Crystal record: Cs2WOBr2Cl3 (Fmm2)

This crystal was modelled from Cs2MoOBr5 (I4mm; itself a constructed crystal) by replacing Mo by W, then replacing 60% of the Br by Cl in an ordered pattern.

VASP relaxed the cell in r2SCAN, with PBE PAW potentials (O, Cl, Br, Cs_sv, W_sv), a 520 eV cutoff, Gaussian smearing of 0.1 eV. A copy was also relaxed with PBEsol (Quantum ESPRESSO) and the machine-learned potential PET-MAD-S 1.6.

Computing times, on virtual CPUs of a shared Intel Xeon server
Method | k-points | One run
r2SCAN (VASP) | 6×6×6 | not given
r2SCAN (GPAW) | 6×6×6 | 9.6 min on 8 CPUs
PBEsol (Quantum ESPRESSO) | 6×6×6 | not given
SCAN+rVV10 (VASP) | 6×6×6 | not given
PET-MAD-S 1.6 | n/a | under 1 s on 1 CPU
One run is the wall time to compute the 9-atom cell from scratch, at fixed geometry with those k-points, plus any analysis of its bands, orbitals and charges, which differs between methods.

The formation energy's elemental references include the Br2 molecule. The density of states is a broadened average over interpolated bands, and can be 20% or more from the value at the Fermi level itself. The k-mesh alone can make changes of about 3% in the density of states, so its trend here is hardly resolved. A review of the runs doubts the density of states, as the average over energy may be far from the value at the Fermi level itself, and can even change the other way.

Property | Method and value
Formation energy (eV/atom) | r2SCAN gives −1.747, PBEsol gives −1.590
Volume per atom (Å³) | r2SCAN gives 31.42, PBEsol gives 29.83, PET-MAD-S 1.6 gives 31.35
Bulk modulus (GPa) | PET-MAD-S 1.6 gives 11
Density of states within 0.4 eV of E_F (states/eV per atom) | r2SCAN gives 0.29, PBEsol gives 0.28

It has no band gap in r2SCAN, and the states at the Fermi level are mainly W d. The hybrid HSE06 in the program VASP has no result, as it failed a test of convergence.

At 0 K, PET-MAD-S 1.6 finds no imaginary vibration in a supercell of 72 atoms.

Orthorhombic, Fmm2 (No. 42), with a = 10.031 Å, b = 10.496 Å, c = 10.745 Å
O 4a (0, 0, 0.9273)
Cl 4a (0, 0, 0.5298), 8c (0, 0.2726, 0.2484)
Br 8d (0.2465, 0, 0.2479)
W 4a (0, 0, 0.7677)
Cs 8b (1/4, 1/4, 0.4979)